Relaxed crystal structures

AlVO3 (R3c), relaxed in r2SCAN+U:
{"group": "R3c", "cell": {"a": 4.937, "c": 13.268}, "sites": [["Al", "6a", 0, 0, 0.354], ["V", "6a", 0, 0, 0.1476], ["O", "18b", 0.3152, 0.0262, 0.2541]]}

AlV2O4 (I-4m2), relaxed in HSE06:
{"group": "I-4m2", "cell": {"a": 5.787, "c": 8.353}, "sites": [["Al", "2a", 0, 0, 0], ["Al", "2d", 0, 0.5, 0.75], ["V", "8i", 0, 0.2409, 0.3748], ["O", "8i", 0, 0.252, 0.1247], ["O", "8i", 0, 0.2543, 0.6245]]}

AlV2O5 (C2/c), relaxed in r2SCAN+U:
{"group": "C2/c", "cell": {"a": 7.492, "b": 7.76, "c": 7.323, "beta": 120.51}, "sites": [["Al", "4e", 0, 0.3776, 0.25], ["V", "4a", 0, 0, 0], ["V", "4c", 0.25, 0.25, 0], ["O", "4e", 0, 0.8647, 0.25], ["O", "8f", 0.0725, 0.2437, 0.108], ["O", "8f", 0.2109, 0.4951, 0.9149]]}

AlV2O4 (C2/m), relaxed in r2SCAN+U:
{"group": "C2/m", "cell": {"a": 10.195, "b": 5.807, "c": 10.194, "beta": 110.58}, "sites": [["Al", "4i", 0.1844, 0, 0.5595], ["Al", "4i", 0.3093, 0, 0.9344], ["V", "2a", 0, 0, 0], ["V", "2d", 0, 0.5, 0.5], ["V", "4i", 0.2489, 0, 0.2502], ["V", "8j", 0.0005, 0.26, 0.7498], ["O", "4i", 0.1207, 0, 0.3727], ["O", "4i", 0.1226, 0, 0.8714], ["O", "4i", 0.3701, 0, 0.1209], ["O", "4i", 0.3708, 0, 0.6209], ["O", "8j", 0.1252, 0.2524, 0.1254], ["O", "8j", 0.1255, 0.2496, 0.624]]}

AlV2O4 (Imma), relaxed in r2SCAN+U:
{"group": "Imma", "cell": {"a": 5.831, "b": 5.811, "c": 8.49}, "sites": [["V", "4e", 0, 0.25, 0.3795], ["V", "4a", 0, 0, 0], ["Al", "4d", 0.25, 0.25, 0.75], ["O", "8h", 0, 0.9724, 0.2471], ["O", "8i", 0.2527, 0.25, 0.9727]]}

AlV2O4 (Imma), relaxed in r2SCAN+U:
{"group": "Imma", "cell": {"a": 5.935, "b": 5.708, "c": 8.168}, "sites": [["Al", "4b", 0, 0, 0.5], ["V", "4a", 0, 0, 0], ["V", "4d", 0.25, 0.25, 0.75], ["O", "8h", 0, 0.9784, 0.2663], ["O", "8i", 0.277, 0.25, -0.0022]]}
